Relaxed surfaces of YCu3Ti4O12 (Im-3)

Miller indices refer to the conventional cell with roughly a = 7.4 Å. A slab's termination, or an adsorbate's site, needn't be the most stable one. Unless it was free, the lattice is the bulk crystal's, which may come from another functional.

A (110) slab (6 Cu, 24 O, 8 Ti and 2 Y atoms, net moment 4 μB), relaxed in r2SCAN with the first 16 atoms held:
40
Lattice="6.412 0 0 -2.1373 6.0453 0 0 0 25.1427" pbc="T T F"
O 1.625 3.385 11.049
Ti 1.069 1.511 11.191
Cu 4.275 1.511 11.191
Cu 0 4.534 11.191
Ti 3.206 4.534 11.191
O -1.625 5.683 11.334
O -0.513 1.963 12.257
O 2.253 5.875 12.257
O 2.021 1.259 12.885
O 3.762 3.72 12.885
O -0.116 4.616 13.181
Y 0 0 13.809
Ti 3.206 0 13.809
Ti -1.069 3.023 13.809
Cu 2.137 3.023 13.809
O 4.391 1.429 14.437
O 1.733 0.694 7.729
O 4.198 4.18 7.729
O 4.262 1.52 7.97
O 0.511 4.172 8.269
Ti 3.183 0.04 8.547
Ti 5.298 3.031 8.547
Cu -2.072 5.999 8.5
Y 2.287 2.917 8.674
O 0.211 1.738 9.463
O 2.707 5.267 9.463
O 2.714 0.978 10.139
O 4.257 3.161 10.139
O 0.539 2.315 14.704
O 2.271 4.765 14.704
O 2.019 0.186 15.333
O 4.772 4.08 15.333
Ti 0.983 1.736 16.422
Ti 2.966 4.539 16.422
Cu -0.091 4.598 16.394
O 5.993 0.297 16.471
Cu 4.349 1.459 16.496
O 2.754 2.587 16.718
O -0.064 2.869 17.244
O 1.548 5.149 17.244

A (110) slab (6 Cu, 24 O, 8 Ti and 2 Y atoms, net moment 4 μB), relaxed in r2SCAN with the first 20 atoms held:
40
Lattice="6.412 0 0 -2.1373 6.0453 0 0 0 25.1427" pbc="T T F"
O 1.733 0.694 6.479
O 4.198 4.18 6.479
O 4.262 1.52 6.72
O 0.511 4.172 7.019
Ti 3.183 0.04 7.297
Ti 5.298 3.031 7.297
Cu -2.072 5.999 7.25
Y 2.287 2.917 7.424
O 0.211 1.738 8.213
O 2.707 5.267 8.213
O 2.714 0.978 8.889
O 4.257 3.161 8.889
O 1.625 3.385 9.799
Ti 1.069 1.511 9.941
Cu 4.275 1.511 9.941
Cu 0 4.534 9.941
Ti 3.206 4.534 9.941
O -1.625 5.683 10.084
O -0.513 1.963 11.007
O 2.253 5.875 11.007
O 2.056 1.276 11.623
O 3.757 3.682 11.623
O -0.119 4.618 12.028
Cu 2.151 3.013 12.537
Ti 3.151 0.032 12.608
Y 6.394 0.013 12.634
Ti 5.294 3.064 12.608
O 4.456 1.383 13.206
O 0.544 2.327 13.467
O 2.262 4.757 13.467
O 2.003 0.21 14.115
O 4.745 4.087 14.115
O 5.993 0.296 15.244
Ti 0.962 1.765 15.191
Ti 2.931 4.55 15.191
Cu -0.11 4.612 15.182
Cu 4.341 1.464 15.28
O 2.732 2.602 15.49
O -0.098 2.884 16.02
O 1.523 5.177 16.02

A (110) slab with O added as an adsorbate (6 Cu, 25 O, 8 Ti and 2 Y atoms, net moment 5.7 μB), relaxed in r2SCAN with the first 20 atoms held:
41
Lattice="6.412 0 0 -2.1373 6.0453 0 0 0 25.1427" pbc="T T F"
O -0.064 2.869 6.648
O 1.548 5.149 6.648
O 2.754 2.587 7.174
O 5.993 0.297 7.422
Cu 4.349 1.459 7.397
Ti 0.983 1.736 7.471
Ti 2.966 4.539 7.471
Cu -0.091 4.598 7.499
O 2.019 0.186 8.56
O 4.772 4.08 8.56
O 0.539 2.315 9.188
O 2.271 4.765 9.188
O 4.391 1.429 9.456
Y 0 0 10.084
Ti 3.206 0 10.084
Ti -1.069 3.023 10.084
Cu 2.137 3.023 10.084
O -0.116 4.616 10.712
O 2.021 1.259 11.007
O 3.762 3.72 11.007
O -0.53 1.982 11.624
O 2.22 5.884 11.634
O -1.67 5.723 12.461
Cu -0.044 4.581 12.568
Cu 4.307 1.492 12.7
O 1.573 3.413 12.733
Ti 1.111 1.528 12.847
Ti 3.215 4.489 12.84
O 2.71 1.073 13.732
O 4.215 3.131 13.702
O -0.147 4.717 14.365
O 0.178 1.751 14.491
O 2.747 5.192 14.49
Ti -0.602 3.323 15.423
Y 2.685 2.723 15.533
Cu -2.099 5.975 15.49
Ti 1.044 5.817 15.571
O 4.224 1.202 16.039
O 1.699 0.585 16.225
O 4.382 4.068 16.25
O 0.936 3.941 16.363

A (110) slab with O added as an adsorbate (6 Cu, 25 O, 8 Ti and 2 Y atoms, net moment 5.6 μB), relaxed in r2SCAN with the first 20 atoms held:
41
Lattice="6.412 0 0 -2.1373 6.0453 0 0 0 25.1427" pbc="T T F"
O -0.064 2.869 6.648
O 1.548 5.149 6.648
O 2.754 2.587 7.174
O 5.993 0.297 7.422
Cu 4.349 1.459 7.397
Ti 0.983 1.736 7.471
Ti 2.966 4.539 7.471
Cu -0.091 4.598 7.499
O 2.019 0.186 8.56
O 4.772 4.08 8.56
O 0.539 2.315 9.188
O 2.271 4.765 9.188
O 4.391 1.429 9.456
Y 0 0 10.084
Ti 3.206 0 10.084
Ti -1.069 3.023 10.084
Cu 2.137 3.023 10.084
O -0.116 4.616 10.712
O 2.021 1.259 11.007
O 3.762 3.72 11.007
O -0.53 1.961 11.619
O 2.248 5.876 11.609
O -1.628 5.681 12.51
Cu 4.278 1.481 12.652
O 1.603 3.406 12.741
Cu 0 4.543 12.682
Ti 1.132 1.482 12.821
Ti 3.144 4.577 12.795
O 2.686 1.013 13.644
O 4.151 3.135 13.656
O 2.786 5.393 14.396
O 0.243 1.733 14.523
O 0.093 4.429 14.573
Ti 5.215 3.035 15.182
Cu -2.027 6.018 15.429
Y 2.268 2.786 15.582
Ti 1.09 5.812 15.606
O 4.193 1.574 15.865
O 4.312 4.227 16.133
O 1.715 0.654 16.25
O 1.512 4.513 16.693

A (110) slab with O2H added as an adsorbate (6 Cu, 1 H, 26 O, 8 Ti and 2 Y atoms, net moment 5 μB), relaxed in r2SCAN with the first 20 atoms held:
43
Lattice="6.412 0 0 -2.1373 6.0453 0 0 0 25.1427" pbc="T T F"
O -0.064 2.869 6.648
O 1.548 5.149 6.648
O 2.754 2.587 7.174
O 5.993 0.297 7.422
Cu 4.349 1.459 7.397
Ti 0.983 1.736 7.471
Ti 2.966 4.539 7.471
Cu -0.091 4.598 7.499
O 2.019 0.186 8.56
O 4.772 4.08 8.56
O 0.539 2.315 9.188
O 2.271 4.765 9.188
O 4.391 1.429 9.456
Y 0 0 10.084
Ti 3.206 0 10.084
Ti -1.069 3.023 10.084
Cu 2.137 3.023 10.084
O -0.116 4.616 10.712
O 2.021 1.259 11.007
O 3.762 3.72 11.007
O -0.505 1.958 11.648
O 2.266 5.869 11.666
O -1.6 5.671 12.543
Ti 1.026 1.509 12.721
Cu 4.307 1.507 12.689
Cu 0.026 4.514 12.672
O 1.654 3.366 12.829
Ti 3.236 4.535 12.752
O 2.694 1.055 13.706
O 4.226 3.179 13.719
O 0.185 1.704 14.418
O 2.711 5.269 14.481
O 0.141 4.459 14.584
Ti 3.113 0.031 15.237
Y 2.216 2.914 15.269
Ti 5.297 3.045 15.409
Cu -2.092 6.011 15.398
O 4.168 1.591 15.845
O 1.703 0.655 16.163
O 4.26 4.251 16.214
O 0.489 3.164 16.769
O 0.855 4.54 17.09
H 0.001 4.936 17.348

A (110) slab (6 Cu, 24 O, 8 Ti and 2 Y atoms, net moment 4 μB), relaxed in r2SCAN with the first 20 atoms held:
40
Lattice="6.412 0 0 -2.1373 6.0453 0 0 0 25.1427" pbc="T T F"
O -0.064 2.869 6.648
O 1.548 5.149 6.648
O 2.754 2.587 7.174
O 5.993 0.297 7.422
Cu 4.349 1.459 7.397
Ti 0.983 1.736 7.471
Ti 2.966 4.539 7.471
Cu -0.091 4.598 7.499
O 2.019 0.186 8.56
O 4.772 4.08 8.56
O 0.539 2.315 9.188
O 2.271 4.765 9.188
O 4.391 1.429 9.456
Y 0 0 10.084
Ti 3.206 0 10.084
Ti -1.069 3.023 10.084
Cu 2.137 3.023 10.084
O -0.116 4.616 10.712
O 2.021 1.259 11.007
O 3.762 3.72 11.007
O -0.475 1.928 11.658
O 2.298 5.851 11.658
O -1.58 5.651 12.615
Ti 1.033 1.482 12.736
Cu 4.334 1.47 12.716
Cu 0.051 4.498 12.721
Ti 3.221 4.576 12.736
O 1.655 3.364 12.972
O 2.74 0.951 13.768
O 4.292 3.145 13.768
O 0.21 1.7 14.458
O 2.741 5.28 14.458
Y 2.304 2.904 15.228
Ti 3.193 0.032 15.365
Ti 5.307 3.023 15.365
Cu -2.054 5.985 15.434
O 0.523 4.164 15.632
O 4.27 1.514 15.947
O 1.745 0.684 16.189
O 4.21 4.171 16.189
